Relaxed surfaces of YCoSi2 (R-3m)

Miller indices refer to the conventional cell with roughly a = 3.8 Å, c = 15.6 Å. A slab's termination, or an adsorbate's site, needn't be the most stable one. Unless it was free, the lattice is the bulk crystal's, which may come from another functional.

A (10-14) slab (6 Co, 12 Si and 6 Y atoms), relaxed in r2SCAN:
24
Lattice="3.8568 0 0 0 6.7045 0 0 0 28.6473" pbc="T T F"
Si 0 2.291 7.623
Y 1.928 0.097 8.128
Co 1.928 3.239 8.239
Si 0 4.597 8.343
Si 1.928 4.457 10.105
Co 0 5.648 10.544
Y 0 2.297 10.608
Si 1.928 0.128 11.006
Si 0 6.638 12.636
Co 1.928 1.14 13.065
Y 1.928 4.489 13.076
Si 0 2.336 13.511
Si 1.928 2.15 15.137
Co 0 3.346 15.582
Y 0 6.701 15.571
Si 1.928 4.552 16.011
Si 0 4.358 17.642
Y 1.928 2.189 18.04
Co 1.928 5.542 18.104
Si 0 0.029 18.542
Si 1.928 6.594 20.304
Co 0 1.247 20.408
Y 0 4.389 20.519
Si 1.928 2.194 21.024

A (0001) slab (3 Co, 6 Si and 3 Y atoms), relaxed in r2SCAN with the first 4 atoms held:
12
Lattice="3.8568 0 0 -1.9284 3.3401 0 0 0 28.4322" pbc="T T F"
Si 0 2.227 12.662
Co 1.928 1.113 13.265
Si 0 0 13.868
Y 0 2.227 15.77
Si 0 0 7.67
Co 0 2.227 8.338
Si 1.928 1.113 8.773
Y 0 0 10.785
Si 1.928 1.113 17.67
Co 0 0 18.272
Si 0 2.227 18.912
Y 1.928 1.113 20.669

A (10-17) slab (14 Co, 28 Si and 14 Y atoms), relaxed in r2SCAN:
56
Lattice="3.8568 0 0 0 18.5317 0 0 0 27.946" pbc="T T F"
Y 0 18.391 7.814
Si 0 4.84 8.398
Si 1.928 14.092 8.434
Si 1.928 16.48 8.5
Co 1.928 5.932 8.749
Si 0 7.199 8.703
Co 0 15.187 8.79
Y 1.928 2.886 9.475
Y 0 12.144 9.478
Si 1.928 7.626 10.199
Si 1.928 10.128 10.266
Si 0 16.857 10.273
Si 0 0.892 10.405
Co 0 8.803 10.374
Co 1.928 18.093 10.382
Y 0 5.616 11.329
Y 1.928 14.908 11.306
Si 1.928 1.125 12.046
Si 0 10.402 12.009
Co 1.928 11.663 12.12
Co 0 2.371 12.171
Si 0 12.932 12.249
Si 1.928 3.657 12.256
Y 1.928 8.448 13.049
Y 0 17.704 13.092
Si 0 3.909 13.884
Si 1.928 13.179 13.872
Co 1.928 5.2 13.973
Co 0 14.466 13.973
Si 0 6.491 14.062
Si 1.928 15.752 14.074
Y 1.928 1.951 14.897
Y 0 11.227 14.854
Si 1.928 6.743 15.69
Si 0 15.999 15.697
Co 0 8.028 15.775
Co 1.928 17.268 15.826
Si 1.928 9.275 15.9
Si 0 18.529 15.937
Y 0 4.783 16.617
Y 1.928 14.023 16.64
Si 0 9.508 17.541
Co 0 1.597 17.572
Co 1.928 10.838 17.564
Si 1.928 0.271 17.68
Si 1.928 2.774 17.747
Si 0 12.075 17.673
Y 1.928 7.513 18.471
Y 0 16.787 18.468
Si 0 3.201 19.243
Co 1.928 4.468 19.197
Co 0 13.744 19.156
Si 1.928 12.451 19.446
Si 0 5.559 19.548
Si 1.928 14.839 19.512
Y 0 10.54 20.132

A (1 0 -1 10) slab (8 Co, 16 Si and 8 Y atoms), relaxed in r2SCAN with the first 12 atoms held:
32
Lattice="3.8568 0 0 0 12.2096 0 0 0 26.3609" pbc="T T F"
Si 1.928 10.413 11.763
Y 1.928 3.046 11.856
Si 1.928 7.888 11.949
Co 0 9.15 11.856
Si 0 1.249 13.134
Y 0 6.091 13.227
Co 1.928 12.196 13.227
Si 0 10.933 13.32
Si 1.928 4.295 14.505
Co 0 3.032 14.598
Y 1.928 9.137 14.598
Si 1.928 1.77 14.691
Si 0 1.206 7.722
Si 0 11.032 7.806
Co 1.928 12.148 7.995
Si 1.928 4.322 9.028
Si 1.928 1.837 9.145
Co 0 3.041 9.177
Y 1.928 9.239 9.151
Si 0 7.368 10.239
Si 0 4.885 10.507
Co 1.928 6.086 10.513
Y 0 0.005 10.555
Co 1.928 6.102 15.932
Si 0 7.354 15.881
Y 0 12.114 15.935
Si 0 4.813 16.077
Co 0 9.22 17.11
Y 1.928 3.129 17.247
Si 1.928 10.363 17.309
Si 1.928 7.973 17.58
Y 0 6.141 18.525

A (0001) slab (12 Co, 24 Si and 12 Y atoms), relaxed in r2SCAN:
48
Lattice="3.8568 0 0 0 13.3603 0 0 0 30.3351" pbc="T T F"
Y 1.928 10.11 7.819
Y 0 13.278 7.852
Si 0 2.275 9.425
Si 0 8.821 9.412
Si 1.928 5.569 9.573
Si 1.928 12.251 9.592
Co 1.928 1.104 10.222
Co 0 4.476 10.211
Co 1.928 7.792 10.214
Co 0 11.119 10.217
Si 1.928 3.33 10.644
Si 0 6.689 10.686
Si 0 0.011 10.802
Si 1.928 10.009 10.769
Y 0 2.244 12.644
Y 1.928 5.57 12.673
Y 0 8.894 12.667
Y 1.928 12.244 12.698
Si 1.928 1.119 14.546
Si 0 4.46 14.541
Si 1.928 7.795 14.555
Si 0 11.123 14.575
Co 1.928 3.343 15.149
Co 0 0 15.168
Co 0 6.68 15.168
Co 1.928 10.017 15.186
Si 0 2.237 15.76
Si 1.928 5.566 15.78
Si 0 8.9 15.794
Si 1.928 12.242 15.789
Y 1.928 1.116 17.637
Y 0 4.466 17.668
Y 1.928 7.79 17.662
Y 0 11.116 17.692
Si 0 13.349 19.533
Si 1.928 3.352 19.567
Si 0 6.672 19.649
Si 1.928 10.03 19.691
Co 0 2.241 20.118
Co 1.928 5.569 20.121
Co 0 8.884 20.124
Co 1.928 12.256 20.113
Si 1.928 1.109 20.743
Si 1.928 7.791 20.762
Si 0 4.54 20.924
Si 0 11.085 20.91
Y 0 0.082 22.483
Y 1.928 3.25 22.516
